Relaxed structures from a DFT study of an adlayer of OH on Rh(111)

They can include metastable forms and reference structures, such as a clean host or a free molecule. Learned potentials proposed many of the starting structures, and made any amorphous part.

A slab (H12O12Rh64), relaxed in rev-vdW-DF2 with the first 32 atoms held:
88
Lattice="10.7803 0 0 -5.3901 9.336 0 0 0 22.5" pbc="T T F"
Rh 0 1.556 6
Rh 2.695 1.556 6
Rh 5.39 1.556 6
Rh 8.085 1.556 6
Rh -1.347 3.89 6
Rh 1.347 3.89 6
Rh 4.043 3.89 6
Rh 6.738 3.89 6
Rh -2.695 6.224 6
Rh 0 6.224 6
Rh 2.695 6.224 6
Rh 5.39 6.224 6
Rh -4.043 8.558 6
Rh -1.348 8.558 6
Rh 1.348 8.558 6
Rh 4.043 8.558 6
Rh 1.347 0.778 8.2
Rh 4.043 0.778 8.2
Rh 6.738 0.778 8.2
Rh 9.433 0.778 8.2
Rh 0 3.112 8.2
Rh 2.695 3.112 8.2
Rh 5.39 3.112 8.2
Rh 8.085 3.112 8.2
Rh -1.347 5.446 8.2
Rh 1.347 5.446 8.2
Rh 4.043 5.446 8.2
Rh 6.738 5.446 8.2
Rh -2.695 7.78 8.2
Rh 0 7.78 8.2
Rh 2.695 7.78 8.2
Rh 5.39 7.78 8.2
Rh 2.685 4.649 10.324
Rh -0.01 4.657 10.313
Rh 5.381 4.652 10.331
Rh 8.076 4.654 10.349
Rh 5.403 0.002 10.414
Rh 8.091 0.001 10.413
Rh 1.351 2.309 10.418
Rh 4.048 2.317 10.434
Rh 6.735 2.322 10.436
Rh 9.428 2.31 10.417
Rh -4.023 7.008 10.374
Rh -1.325 7.004 10.376
Rh 1.367 7.005 10.385
Rh 4.062 7.005 10.377
Rh -5.379 9.333 10.406
Rh -2.68 9.335 10.415
Rh -1.393 3.922 12.489
Rh 1.259 3.932 12.481
Rh 3.95 3.935 12.513
Rh 6.675 3.954 12.543
Rh -2.647 6.219 12.497
Rh 0.028 6.19 12.532
Rh 2.74 6.207 12.516
Rh 5.434 6.209 12.509
Rh -4.009 8.492 12.568
Rh -1.301 8.472 12.569
Rh 1.391 8.476 12.567
Rh 4.08 8.478 12.565
Rh -0.009 1.588 12.687
Rh 2.682 1.605 12.698
Rh 5.374 1.608 12.709
Rh 8.057 1.613 12.7
O 4.025 1.608 14.223
O 6.725 1.638 14.218
O 1.33 1.671 14.194
O 9.423 1.653 14.193
O 0.561 4.993 14.157
O 3.276 5.082 14.203
O 5.973 5.101 14.183
O -2.414 5.846 14.443
H 1.338 0.701 14.59
H 4.034 0.652 14.603
H 6.743 0.669 14.594
H 9.425 0.686 14.582
H 1.394 5.243 14.627
H 4.126 5.334 14.638
H 6.831 5.471 14.586
O -1.283 8.402 14.615
O -4.058 8.541 14.607
O 1.377 8.472 14.598
O 4.053 8.489 14.596
H -1.895 6.601 14.814
H 2.288 8.226 14.899
H -3.18 8.251 14.942
H -0.335 8.25 14.879
H 4.969 8.258 14.896

A slab (H14O14Rh64), relaxed in rev-vdW-DF2 with the first 32 atoms held:
92
Lattice="10.7803 0 0 -5.3901 9.336 0 0 0 22.5" pbc="T T F"
Rh 0 1.556 6
Rh 2.695 1.556 6
Rh 5.39 1.556 6
Rh 8.085 1.556 6
Rh -1.347 3.89 6
Rh 1.347 3.89 6
Rh 4.043 3.89 6
Rh 6.738 3.89 6
Rh -2.695 6.224 6
Rh 0 6.224 6
Rh 2.695 6.224 6
Rh 5.39 6.224 6
Rh -4.043 8.558 6
Rh -1.348 8.558 6
Rh 1.348 8.558 6
Rh 4.043 8.558 6
Rh 1.347 0.778 8.2
Rh 4.043 0.778 8.2
Rh 6.738 0.778 8.2
Rh 9.433 0.778 8.2
Rh 0 3.112 8.2
Rh 2.695 3.112 8.2
Rh 5.39 3.112 8.2
Rh 8.085 3.112 8.2
Rh -1.347 5.446 8.2
Rh 1.347 5.446 8.2
Rh 4.043 5.446 8.2
Rh 6.738 5.446 8.2
Rh -2.695 7.78 8.2
Rh 0 7.78 8.2
Rh 2.695 7.78 8.2
Rh 5.39 7.78 8.2
Rh 1.341 6.994 10.341
Rh 4.047 6.998 10.338
Rh 1.345 2.31 10.421
Rh 4.041 2.313 10.421
Rh 6.739 2.298 10.403
Rh 0.012 4.634 10.405
Rh 2.697 4.635 10.377
Rh 8.092 4.625 10.373
Rh 5.377 4.652 10.356
Rh -4.036 6.989 10.357
Rh -1.349 6.982 10.361
Rh -2.699 9.327 10.383
Rh -0.005 9.33 10.392
Rh 2.694 9.332 10.384
Rh 5.386 9.335 10.4
Rh 9.436 2.322 10.453
Rh 6.703 3.91 12.473
Rh -2.727 6.219 12.49
Rh 0.017 6.247 12.512
Rh 2.701 6.25 12.451
Rh 5.376 6.266 12.512
Rh -4.029 8.462 12.536
Rh -1.341 8.481 12.533
Rh 1.355 8.467 12.528
Rh 4.04 8.49 12.529
Rh 1.429 3.943 12.633
Rh -0.012 1.516 12.681
Rh 2.694 1.506 12.654
Rh 5.394 1.503 12.673
Rh 8.082 1.547 12.716
Rh -1.454 3.986 12.717
Rh 4.086 3.974 12.688
O 0.029 3.754 14.098
O 5.554 3.853 14.125
O 1.368 1.484 14.183
O 6.726 1.492 14.194
O 9.434 1.513 14.211
O 4.027 1.575 14.184
O 2.726 4.158 14.232
O -2.358 5.203 14.223
H 5.557 4.813 14.545
O 3.918 8.375 14.544
H 1.356 0.509 14.565
H 6.721 0.52 14.573
H 4.064 0.632 14.604
H 9.454 0.57 14.612
H 0.135 4.665 14.558
O 0.056 6.197 14.562
O 5.377 6.256 14.556
O -3.948 8.37 14.567
O 1.42 8.36 14.564
O -1.432 8.467 14.567
H 2.741 3.314 14.742
H -1.59 5.651 14.672
H 2.42 8.263 14.747
H 0.753 6.876 14.815
H 6.131 6.873 14.789
H 4.437 7.555 14.807
H -2.959 8.271 14.762
H -0.81 7.779 14.896

A slab (H14O14Rh64), relaxed in rev-vdW-DF2 with the first 32 atoms held:
92
Lattice="10.7803 0 0 -5.3901 9.336 0 0 0 22.5" pbc="T T F"
Rh 0 1.556 6
Rh 2.695 1.556 6
Rh 5.39 1.556 6
Rh 8.085 1.556 6
Rh -1.347 3.89 6
Rh 1.347 3.89 6
Rh 4.043 3.89 6
Rh 6.738 3.89 6
Rh -2.695 6.224 6
Rh 0 6.224 6
Rh 2.695 6.224 6
Rh 5.39 6.224 6
Rh -4.043 8.558 6
Rh -1.348 8.558 6
Rh 1.348 8.558 6
Rh 4.043 8.558 6
Rh 1.347 0.778 8.2
Rh 4.043 0.778 8.2
Rh 6.738 0.778 8.2
Rh 9.433 0.778 8.2
Rh 0 3.112 8.2
Rh 2.695 3.112 8.2
Rh 5.39 3.112 8.2
Rh 8.085 3.112 8.2
Rh -1.347 5.446 8.2
Rh 1.347 5.446 8.2
Rh 4.043 5.446 8.2
Rh 6.738 5.446 8.2
Rh -2.695 7.78 8.2
Rh 0 7.78 8.2
Rh 2.695 7.78 8.2
Rh 5.39 7.78 8.2
Rh -0.005 4.658 10.347
Rh 5.385 4.658 10.347
Rh 1.348 2.302 10.399
Rh 4.043 2.329 10.445
Rh 6.738 2.303 10.399
Rh 9.433 2.329 10.445
Rh 2.699 4.635 10.373
Rh 8.089 4.635 10.373
Rh -1.354 6.995 10.36
Rh 1.349 6.99 10.363
Rh 4.036 6.995 10.36
Rh 6.739 6.99 10.363
Rh -2.697 9.333 10.389
Rh -0.004 9.331 10.401
Rh 2.693 9.333 10.389
Rh 5.387 9.331 10.401
Rh 1.32 3.892 12.475
Rh 6.71 3.892 12.475
Rh -2.722 6.202 12.501
Rh 2.668 6.202 12.501
Rh 0.001 6.254 12.51
Rh 5.391 6.254 12.51
Rh -4.03 8.458 12.537
Rh -1.347 8.49 12.538
Rh 1.36 8.458 12.537
Rh 4.043 8.49 12.538
Rh -0.013 1.516 12.674
Rh 5.377 1.516 12.673
Rh 2.686 1.55 12.698
Rh 8.077 1.55 12.698
Rh -1.395 3.98 12.784
Rh 3.996 3.98 12.783
O 0.19 3.815 14.134
O 5.58 3.815 14.134
O 1.34 1.481 14.185
O 6.73 1.482 14.185
O 4.037 1.59 14.189
O 9.427 1.589 14.189
O -2.334 5.193 14.24
O 3.056 5.192 14.24
H 1.336 0.513 14.567
H 6.727 0.513 14.567
H 4.059 0.648 14.612
H 9.449 0.648 14.613
H 0.269 4.749 14.557
H 5.659 4.749 14.557
O 0.037 6.243 14.564
O 5.425 6.245 14.564
O -3.957 8.36 14.576
O 1.433 8.361 14.575
O -1.446 8.481 14.57
O 3.943 8.48 14.57
H -1.569 5.651 14.689
H 3.821 5.65 14.688
H 0.745 6.92 14.805
H 6.133 6.923 14.804
H -2.964 8.277 14.771
H 2.426 8.279 14.77
H -0.843 7.771 14.893
H 4.543 7.766 14.891

A slab (H14O14Rh64), relaxed in rev-vdW-DF2 with the first 32 atoms held:
92
Lattice="10.7803 0 0 -5.3901 9.336 0 0 0 22.5" pbc="T T F"
Rh 0 1.556 6
Rh 2.695 1.556 6
Rh 5.39 1.556 6
Rh 8.085 1.556 6
Rh -1.347 3.89 6
Rh 1.347 3.89 6
Rh 4.043 3.89 6
Rh 6.738 3.89 6
Rh -2.695 6.224 6
Rh 0 6.224 6
Rh 2.695 6.224 6
Rh 5.39 6.224 6
Rh -4.043 8.558 6
Rh -1.348 8.558 6
Rh 1.348 8.558 6
Rh 4.043 8.558 6
Rh 1.347 0.778 8.2
Rh 4.043 0.778 8.2
Rh 6.738 0.778 8.2
Rh 9.433 0.778 8.2
Rh 0 3.112 8.2
Rh 2.695 3.112 8.2
Rh 5.39 3.112 8.2
Rh 8.085 3.112 8.2
Rh -1.347 5.446 8.2
Rh 1.347 5.446 8.2
Rh 4.043 5.446 8.2
Rh 6.738 5.446 8.2
Rh -2.695 7.78 8.2
Rh 0 7.78 8.2
Rh 2.695 7.78 8.2
Rh 5.39 7.78 8.2
Rh 2.712 0.005 10.387
Rh 1.373 2.346 10.373
Rh 4.048 2.324 10.409
Rh 6.724 2.327 10.376
Rh 9.432 2.303 10.385
Rh -0.024 4.643 10.379
Rh 8.071 4.647 10.376
Rh 2.711 4.669 10.381
Rh 5.412 4.676 10.37
Rh -4.026 7.006 10.375
Rh -1.33 6.994 10.363
Rh 1.331 6.971 10.396
Rh 4.049 7.005 10.384
Rh -5.374 9.326 10.37
Rh 0.005 9.333 10.388
Rh 2.685 9.315 10.373
Rh 0.141 1.521 12.543
Rh 1.369 3.929 12.5
Rh 4.087 3.967 12.515
Rh 2.721 6.235 12.541
Rh -2.679 6.282 12.478
Rh 5.402 6.309 12.543
Rh -1.305 8.526 12.535
Rh 1.35 8.469 12.534
Rh 7.994 1.478 12.567
Rh -1.463 3.816 12.61
Rh -4.006 8.522 12.555
Rh 4.053 8.556 12.561
Rh 5.382 1.53 12.695
Rh 2.722 1.64 12.694
Rh 6.677 4.011 12.742
Rh -0.073 6.117 12.799
O 9.493 2.086 13.679
O 6.787 1.503 14.192
O 1.327 1.697 14.205
O 4.029 1.677 14.205
O 5.237 3.898 14.184
O 8.051 3.976 14.247
O 0.758 4.811 14.203
O -1.637 6.193 14.252
H 6.805 0.549 14.579
H 4.007 0.728 14.612
H 1.361 0.761 14.602
H 5.328 4.831 14.608
H -2.485 4.881 14.599
H 1.574 5.271 14.614
O 2.742 6.291 14.562
O 5.362 6.316 14.58
H -1.569 7.138 14.64
O 1.259 8.384 14.557
O -1.28 8.585 14.645
O -3.992 8.523 14.651
H 3.698 6.332 14.845
H 1.906 7.655 14.822
H -0.29 8.454 14.847
O 4.14 8.894 14.756
H 9.393 0.526 14.879
H 6.036 6.98 14.876
H -3.06 8.451 14.967
H 5.094 8.734 14.991

A slab (H15O15Rh64), relaxed in rev-vdW-DF2 with the first 32 atoms held:
94
Lattice="10.7803 0 0 -5.3901 9.336 0 0 0 22.5" pbc="T T F"
Rh 0 1.556 6
Rh 2.695 1.556 6
Rh 5.39 1.556 6
Rh 8.085 1.556 6
Rh -1.347 3.89 6
Rh 1.347 3.89 6
Rh 4.043 3.89 6
Rh 6.738 3.89 6
Rh -2.695 6.224 6
Rh 0 6.224 6
Rh 2.695 6.224 6
Rh 5.39 6.224 6
Rh -4.043 8.558 6
Rh -1.348 8.558 6
Rh 1.348 8.558 6
Rh 4.043 8.558 6
Rh 1.347 0.778 8.2
Rh 4.043 0.778 8.2
Rh 6.738 0.778 8.2
Rh 9.433 0.778 8.2
Rh 0 3.112 8.2
Rh 2.695 3.112 8.2
Rh 5.39 3.112 8.2
Rh 8.085 3.112 8.2
Rh -1.347 5.446 8.2
Rh 1.347 5.446 8.2
Rh 4.043 5.446 8.2
Rh 6.738 5.446 8.2
Rh -2.695 7.78 8.2
Rh 0 7.78 8.2
Rh 2.695 7.78 8.2
Rh 5.39 7.78 8.2
Rh 5.389 9.319 10.304
Rh 1.344 2.288 10.401
Rh 4.041 2.281 10.408
Rh 6.741 2.282 10.407
Rh 9.429 2.284 10.41
Rh -0.002 4.616 10.395
Rh 2.692 4.613 10.394
Rh 5.389 4.605 10.393
Rh 8.09 4.612 10.39
Rh -1.344 6.946 10.418
Rh 1.346 6.945 10.412
Rh 4.035 6.943 10.389
Rh 6.745 6.944 10.387
Rh -2.696 9.295 10.38
Rh 0.006 9.302 10.379
Rh 2.701 9.296 10.373
Rh 5.387 6.279 12.525
Rh -1.348 8.547 12.538
Rh -4.095 8.584 12.489
Rh 1.377 8.569 12.543
Rh 4.085 8.588 12.484
Rh 2.699 1.505 12.637
Rh 8.053 1.539 12.635
Rh 0.001 1.572 12.582
Rh -1.356 3.921 12.576
Rh 1.356 3.914 12.58
Rh 4.041 3.934 12.63
Rh 6.741 3.957 12.577
Rh -2.717 6.34 12.631
Rh 0.004 6.303 12.617
Rh 2.71 6.33 12.622
Rh 5.38 1.534 12.651
O 4.017 1.589 14.145
O 1.372 1.386 14.21
O 9.411 1.381 14.209
O 6.716 1.578 14.239
O -0.005 3.75 14.192
O 2.669 3.806 14.183
O 8.097 3.812 14.211
O 5.416 3.878 14.188
O -1.365 6.095 14.219
O 1.355 6.065 14.223
O 5.394 8.453 14.242
O 4.021 6.215 14.26
O 6.754 6.218 14.27
H 3.991 0.631 14.571
H 1.474 2.272 14.637
H 9.377 2.274 14.631
H 6.65 2.492 14.614
H 0.002 4.646 14.608
H -2.609 4.713 14.615
H 2.595 4.701 14.601
H 5.429 4.784 14.585
H -1.399 7.035 14.629
H 4.21 7.118 14.617
H 6.554 7.12 14.626
O -1.244 8.538 14.621
O 1.382 8.467 14.585
H 0 0.009 14.659
H 1.437 6.978 14.665
H -0.243 8.528 14.775
H 7.042 0.02 14.911

A slab (H15O15Rh64), relaxed in rev-vdW-DF2 with the first 32 atoms held:
94
Lattice="10.7803 0 0 -5.3901 9.336 0 0 0 22.5" pbc="T T F"
Rh 0 1.556 6
Rh 2.695 1.556 6
Rh 5.39 1.556 6
Rh 8.085 1.556 6
Rh -1.347 3.89 6
Rh 1.347 3.89 6
Rh 4.043 3.89 6
Rh 6.738 3.89 6
Rh -2.695 6.224 6
Rh 0 6.224 6
Rh 2.695 6.224 6
Rh 5.39 6.224 6
Rh -4.043 8.558 6
Rh -1.348 8.558 6
Rh 1.348 8.558 6
Rh 4.043 8.558 6
Rh 1.347 0.778 8.2
Rh 4.043 0.778 8.2
Rh 6.738 0.778 8.2
Rh 9.433 0.778 8.2
Rh 0 3.112 8.2
Rh 2.695 3.112 8.2
Rh 5.39 3.112 8.2
Rh 8.085 3.112 8.2
Rh -1.347 5.446 8.2
Rh 1.347 5.446 8.2
Rh 4.043 5.446 8.2
Rh 6.738 5.446 8.2
Rh -2.695 7.78 8.2
Rh 0 7.78 8.2
Rh 2.695 7.78 8.2
Rh 5.39 7.78 8.2
Rh 2.679 9.311 10.333
Rh 5.398 9.315 10.32
Rh 1.342 2.292 10.404
Rh 4.037 2.29 10.409
Rh 6.733 2.292 10.403
Rh 9.43 2.279 10.412
Rh -0.003 4.617 10.396
Rh 2.693 4.62 10.396
Rh 5.39 4.614 10.396
Rh 8.09 4.614 10.395
Rh 6.747 6.946 10.393
Rh -1.347 6.951 10.416
Rh 1.34 6.95 10.402
Rh 4.04 6.951 10.397
Rh -2.697 9.304 10.383
Rh -0.011 9.311 10.374
Rh 4.036 8.593 12.439
Rh -1.353 8.548 12.539
Rh -4.098 8.569 12.509
Rh 1.352 8.574 12.53
Rh 0.028 1.537 12.604
Rh 2.692 1.525 12.64
Rh 8.029 1.534 12.606
Rh -1.347 3.885 12.592
Rh 1.364 3.931 12.567
Rh 6.733 3.942 12.562
Rh -2.697 6.309 12.623
Rh 0.003 6.3 12.615
Rh 5.378 6.318 12.577
Rh 2.706 6.354 12.606
Rh 5.367 1.545 12.651
Rh 4.042 3.973 12.657
O 9.411 1.167 14.132
O 4.015 1.597 14.147
O 1.387 1.511 14.24
O 6.716 1.575 14.235
O -0.02 3.743 14.191
O 8.118 3.756 14.206
O 2.675 3.862 14.201
O 5.41 3.88 14.202
O -1.362 6.086 14.231
O 1.37 6.072 14.225
O 6.762 6.116 14.205
O 4.079 6.426 14.271
O -4.661 8.434 14.467
H 3.992 0.638 14.569
H 1.497 2.412 14.632
H 6.662 2.489 14.608
H -0.07 4.639 14.606
H -2.588 4.654 14.614
H 2.525 4.761 14.594
H 5.513 4.781 14.597
H -1.399 7.028 14.635
H 6.642 7.067 14.592
O -1.247 8.54 14.619
O 1.384 8.471 14.573
H 9.394 1.998 14.666
H 1.451 6.988 14.662
H 4.265 7.314 14.658
H -0.247 8.529 14.773
H 7.035 0.029 14.895
H -4.394 9.302 14.854

A slab (H15O15Rh64), relaxed in rev-vdW-DF2 with the first 32 atoms held:
94
Lattice="10.7803 0 0 -5.3901 9.336 0 0 0 22.5" pbc="T T F"
Rh 0 1.556 6
Rh 2.695 1.556 6
Rh 5.39 1.556 6
Rh 8.085 1.556 6
Rh -1.347 3.89 6
Rh 1.347 3.89 6
Rh 4.043 3.89 6
Rh 6.738 3.89 6
Rh -2.695 6.224 6
Rh 0 6.224 6
Rh 2.695 6.224 6
Rh 5.39 6.224 6
Rh -4.043 8.558 6
Rh -1.348 8.558 6
Rh 1.348 8.558 6
Rh 4.043 8.558 6
Rh 1.347 0.778 8.2
Rh 4.043 0.778 8.2
Rh 6.738 0.778 8.2
Rh 9.433 0.778 8.2
Rh 0 3.112 8.2
Rh 2.695 3.112 8.2
Rh 5.39 3.112 8.2
Rh 8.085 3.112 8.2
Rh -1.347 5.446 8.2
Rh 1.347 5.446 8.2
Rh 4.043 5.446 8.2
Rh 6.738 5.446 8.2
Rh -2.695 7.78 8.2
Rh 0 7.78 8.2
Rh 2.695 7.78 8.2
Rh 5.39 7.78 8.2
Rh 2.696 9.32 10.302
Rh 1.34 2.283 10.402
Rh 4.04 2.28 10.41
Rh 6.736 2.29 10.403
Rh 9.432 2.283 10.415
Rh -0.007 4.614 10.389
Rh 2.695 4.606 10.395
Rh 5.392 4.612 10.398
Rh 8.085 4.616 10.398
Rh -1.349 6.949 10.42
Rh 1.341 6.941 10.389
Rh 4.051 6.945 10.383
Rh 6.747 6.946 10.406
Rh -2.698 9.296 10.392
Rh 0.007 9.3 10.368
Rh 5.386 9.297 10.368
Rh 2.71 6.277 12.524
Rh -4.096 8.572 12.536
Rh 1.405 8.58 12.477
Rh 3.998 8.594 12.484
Rh 0.015 1.543 12.641
Rh 2.676 1.522 12.631
Rh 5.367 1.52 12.63
Rh 8.064 1.575 12.589
Rh -1.344 3.927 12.582
Rh 4.039 3.932 12.628
Rh 6.729 3.918 12.587
Rh 1.336 3.955 12.579
Rh -2.694 6.325 12.628
Rh 0.018 6.337 12.63
Rh 5.386 6.32 12.612
Rh -1.306 8.555 12.551
O 4.01 1.604 14.135
O 6.675 1.383 14.232
O 9.431 1.388 14.206
O 1.392 1.554 14.245
O -0.016 3.816 14.208
O 5.409 3.813 14.19
O 8.088 3.76 14.196
O 2.657 3.874 14.19
O -1.363 6.113 14.23
O 6.756 6.1 14.205
O 1.34 6.204 14.28
O 4.08 6.217 14.252
O 2.652 8.453 14.251
O -4.435 8.446 14.51
H 4.019 0.666 14.574
H 9.459 2.278 14.635
H 1.523 2.46 14.623
H -0.077 4.715 14.616
H 5.449 4.709 14.609
H 8.083 4.658 14.61
H 2.602 4.781 14.584
H -1.331 7.044 14.649
H 1.619 7.093 14.618
H 3.971 7.126 14.623
H 6.688 7.051 14.619
H 8.076 0.011 14.66
H 6.567 2.271 14.653
O -1.1 8.56 14.676
H -0.144 8.641 14.872
H -4.196 9.323 14.891

A slab (H15O15Rh64), relaxed in rev-vdW-DF2 with the first 32 atoms held:
94
Lattice="10.7803 0 0 -5.3901 9.336 0 0 0 22.5" pbc="T T F"
Rh 0 1.556 6
Rh 2.695 1.556 6
Rh 5.39 1.556 6
Rh 8.085 1.556 6
Rh -1.347 3.89 6
Rh 1.347 3.89 6
Rh 4.043 3.89 6
Rh 6.738 3.89 6
Rh -2.695 6.224 6
Rh 0 6.224 6
Rh 2.695 6.224 6
Rh 5.39 6.224 6
Rh -4.043 8.558 6
Rh -1.348 8.558 6
Rh 1.348 8.558 6
Rh 4.043 8.558 6
Rh 1.347 0.778 8.2
Rh 4.043 0.778 8.2
Rh 6.738 0.778 8.2
Rh 9.433 0.778 8.2
Rh 0 3.112 8.2
Rh 2.695 3.112 8.2
Rh 5.39 3.112 8.2
Rh 8.085 3.112 8.2
Rh -1.347 5.446 8.2
Rh 1.347 5.446 8.2
Rh 4.043 5.446 8.2
Rh 6.738 5.446 8.2
Rh -2.695 7.78 8.2
Rh 0 7.78 8.2
Rh 2.695 7.78 8.2
Rh 5.39 7.78 8.2
Rh -0.014 9.309 10.327
Rh 2.704 9.309 10.324
Rh 1.345 2.279 10.414
Rh 4.035 2.281 10.411
Rh 6.737 2.276 10.413
Rh 9.436 2.28 10.411
Rh -0.002 4.612 10.394
Rh 2.698 4.61 10.394
Rh 5.395 4.611 10.399
Rh 8.082 4.612 10.398
Rh -1.358 6.945 10.4
Rh 1.347 6.948 10.395
Rh 4.053 6.944 10.396
Rh 6.739 6.947 10.413
Rh -2.705 9.295 10.384
Rh 5.396 9.295 10.382
Rh 1.347 8.595 12.447
Rh -4.052 8.577 12.545
Rh -1.304 8.578 12.51
Rh 3.991 8.577 12.506
Rh 5.353 1.54 12.612
Rh 8.11 1.54 12.615
Rh 0.004 1.55 12.642
Rh 2.678 1.552 12.643
Rh -1.338 3.939 12.566
Rh 4.041 3.94 12.563
Rh 6.742 3.895 12.592
Rh 1.35 3.985 12.595
Rh -2.697 6.314 12.634
Rh 0.002 6.326 12.6
Rh 2.687 6.322 12.591
Rh 5.391 6.31 12.634
O 6.731 1.242 14.141
O 4.014 1.53 14.235
O 9.454 1.521 14.238
O 1.347 1.587 14.244
O 5.411 3.746 14.215
O 8.075 3.749 14.214
O 0.011 3.862 14.233
O 2.695 3.864 14.232
O -1.365 6.119 14.209
O 4.06 6.122 14.208
O 6.739 6.075 14.223
O 1.349 6.378 14.254
O -0.78 8.441 14.465
O 3.414 8.437 14.452
O -4.093 8.459 14.523
H 6.723 2.094 14.645
H -1.324 2.432 14.623
H 4.002 2.442 14.619
H 1.344 2.502 14.622
H 5.464 4.643 14.627
H 8.029 4.645 14.626
H -0.084 4.763 14.625
H 2.794 4.766 14.621
H -1.256 7.077 14.598
H 3.937 7.079 14.59
H -4.047 7.012 14.651
H 1.368 7.277 14.656
H 3.689 9.3 14.844
H 1.339 0.041 14.883
H -1.047 9.309 14.851

A slab (H16O16Rh64), relaxed in rev-vdW-DF2 with the first 32 atoms held:
96
Lattice="10.7803 0 0 -5.3901 9.336 0 0 0 22.5" pbc="T T F"
Rh 0 1.556 6
Rh 2.695 1.556 6
Rh 5.39 1.556 6
Rh 8.085 1.556 6
Rh -1.347 3.89 6
Rh 1.347 3.89 6
Rh 4.043 3.89 6
Rh 6.738 3.89 6
Rh -2.695 6.224 6
Rh 0 6.224 6
Rh 2.695 6.224 6
Rh 5.39 6.224 6
Rh -4.043 8.558 6
Rh -1.348 8.558 6
Rh 1.348 8.558 6
Rh 4.043 8.558 6
Rh 1.347 0.778 8.2
Rh 4.043 0.778 8.2
Rh 6.738 0.778 8.2
Rh 9.433 0.778 8.2
Rh 0 3.112 8.2
Rh 2.695 3.112 8.2
Rh 5.39 3.112 8.2
Rh 8.085 3.112 8.2
Rh -1.347 5.446 8.2
Rh 1.347 5.446 8.2
Rh 4.043 5.446 8.2
Rh 6.738 5.446 8.2
Rh -2.695 7.78 8.2
Rh 0 7.78 8.2
Rh 2.695 7.78 8.2
Rh 5.39 7.78 8.2
Rh 2.684 0.013 10.405
Rh 5.374 0.003 10.405
Rh 8.075 0.012 10.405
Rh 10.764 0.003 10.405
Rh 1.331 2.337 10.405
Rh 4.032 2.346 10.405
Rh 6.721 2.337 10.405
Rh 9.422 2.346 10.405
Rh -0.011 4.68 10.405
Rh 2.679 4.671 10.405
Rh 5.379 4.68 10.405
Rh 8.069 4.671 10.405
Rh -1.364 7.005 10.405
Rh 1.337 7.014 10.405
Rh 4.026 7.005 10.405
Rh 6.727 7.014 10.405
Rh -0.003 1.551 12.566
Rh 2.697 1.561 12.566
Rh 5.387 1.551 12.567
Rh 8.087 1.561 12.567
Rh -1.345 3.895 12.567
Rh 1.344 3.885 12.566
Rh 4.045 3.895 12.566
Rh 6.734 3.885 12.567
Rh -2.698 6.219 12.567
Rh 0.002 6.229 12.567
Rh 2.691 6.219 12.566
Rh 5.392 6.229 12.566
Rh -4.04 8.563 12.566
Rh -1.351 8.554 12.567
Rh 1.35 8.563 12.567
Rh 4.039 8.553 12.567
O -0.046 1.506 14.494
O 5.342 1.507 14.494
O 2.713 1.622 14.494
O 8.103 1.622 14.495
O 1.3 3.841 14.494
O 6.69 3.84 14.494
O -1.328 3.957 14.494
O 4.061 3.957 14.494
O -2.744 6.176 14.494
O 2.647 6.175 14.494
O 0.018 6.29 14.494
O 5.409 6.291 14.494
O -1.395 8.509 14.495
O 3.994 8.508 14.494
O -4.023 8.623 14.494
O 1.366 8.624 14.494
H 0.496 0.704 14.775
H 5.883 0.705 14.777
H 3.679 1.554 14.776
H 9.068 1.554 14.777
H 1.841 3.038 14.776
H 7.232 3.038 14.775
H -0.363 3.888 14.775
H 5.026 3.889 14.776
H -2.203 5.373 14.777
H 3.189 5.372 14.776
H 0.984 6.221 14.776
H 6.374 6.223 14.776
H -0.854 7.707 14.776
H 4.535 7.706 14.776
H -3.058 8.555 14.776
H 2.331 8.556 14.776

A slab (H16O16Rh64), relaxed in rev-vdW-DF2 with the first 32 atoms held:
96
Lattice="10.7803 0 0 -5.3901 9.336 0 0 0 22.5" pbc="T T F"
Rh 0 1.556 6
Rh 2.695 1.556 6
Rh 5.39 1.556 6
Rh 8.085 1.556 6
Rh -1.347 3.89 6
Rh 1.347 3.89 6
Rh 4.043 3.89 6
Rh 6.738 3.89 6
Rh -2.695 6.224 6
Rh 0 6.224 6
Rh 2.695 6.224 6
Rh 5.39 6.224 6
Rh -4.043 8.558 6
Rh -1.348 8.558 6
Rh 1.348 8.558 6
Rh 4.043 8.558 6
Rh 1.347 0.778 8.2
Rh 4.043 0.778 8.2
Rh 6.738 0.778 8.2
Rh 9.433 0.778 8.2
Rh 0 3.112 8.2
Rh 2.695 3.112 8.2
Rh 5.39 3.112 8.2
Rh 8.085 3.112 8.2
Rh -1.347 5.446 8.2
Rh 1.347 5.446 8.2
Rh 4.043 5.446 8.2
Rh 6.738 5.446 8.2
Rh -2.695 7.78 8.2
Rh 0 7.78 8.2
Rh 2.695 7.78 8.2
Rh 5.39 7.78 8.2
Rh 2.641 0.031 10.392
Rh 5.336 0.031 10.392
Rh 8.031 0.031 10.392
Rh 10.726 0.031 10.392
Rh 1.293 2.365 10.392
Rh 3.988 2.365 10.392
Rh 6.683 2.365 10.392
Rh 9.379 2.365 10.392
Rh -0.054 4.699 10.392
Rh 2.641 4.699 10.392
Rh 5.336 4.699 10.392
Rh 8.031 4.699 10.392
Rh -1.402 7.033 10.392
Rh 1.293 7.033 10.392
Rh 3.989 7.033 10.392
Rh 6.684 7.033 10.392
Rh 0.057 1.522 12.579
Rh 2.752 1.522 12.579
Rh 5.447 1.522 12.579
Rh 8.142 1.522 12.579
Rh -1.29 3.857 12.579
Rh 1.405 3.856 12.579
Rh 4.1 3.856 12.579
Rh 6.795 3.856 12.579
Rh -2.638 6.19 12.579
Rh 0.057 6.19 12.579
Rh 2.752 6.19 12.579
Rh 5.447 6.19 12.579
Rh -3.985 8.524 12.579
Rh -1.29 8.524 12.579
Rh 1.405 8.524 12.579
Rh 4.1 8.524 12.579
O 1.962 0.422 14.227
O 4.657 0.422 14.228
O 7.352 0.422 14.228
O 10.047 0.422 14.227
O 0.614 2.756 14.228
O 3.31 2.756 14.228
O 6.005 2.756 14.228
O 8.7 2.756 14.227
O -0.733 5.09 14.228
O 1.962 5.09 14.227
O 4.657 5.09 14.227
O 7.352 5.09 14.228
O -2.081 7.424 14.228
O 0.615 7.424 14.227
O 3.309 7.424 14.228
O 6.005 7.424 14.228
H -1.297 2.304 14.625
H 1.398 2.304 14.626
H 4.093 2.304 14.626
H 6.788 2.304 14.626
H -2.645 4.638 14.626
H 0.05 4.638 14.626
H 2.745 4.637 14.625
H 5.44 4.638 14.626
H -3.992 6.973 14.626
H -1.298 6.971 14.626
H 1.398 6.972 14.625
H 4.092 6.972 14.626
H -5.341 9.305 14.626
H -2.644 9.307 14.626
H 0.049 9.305 14.627
H 2.745 9.306 14.626
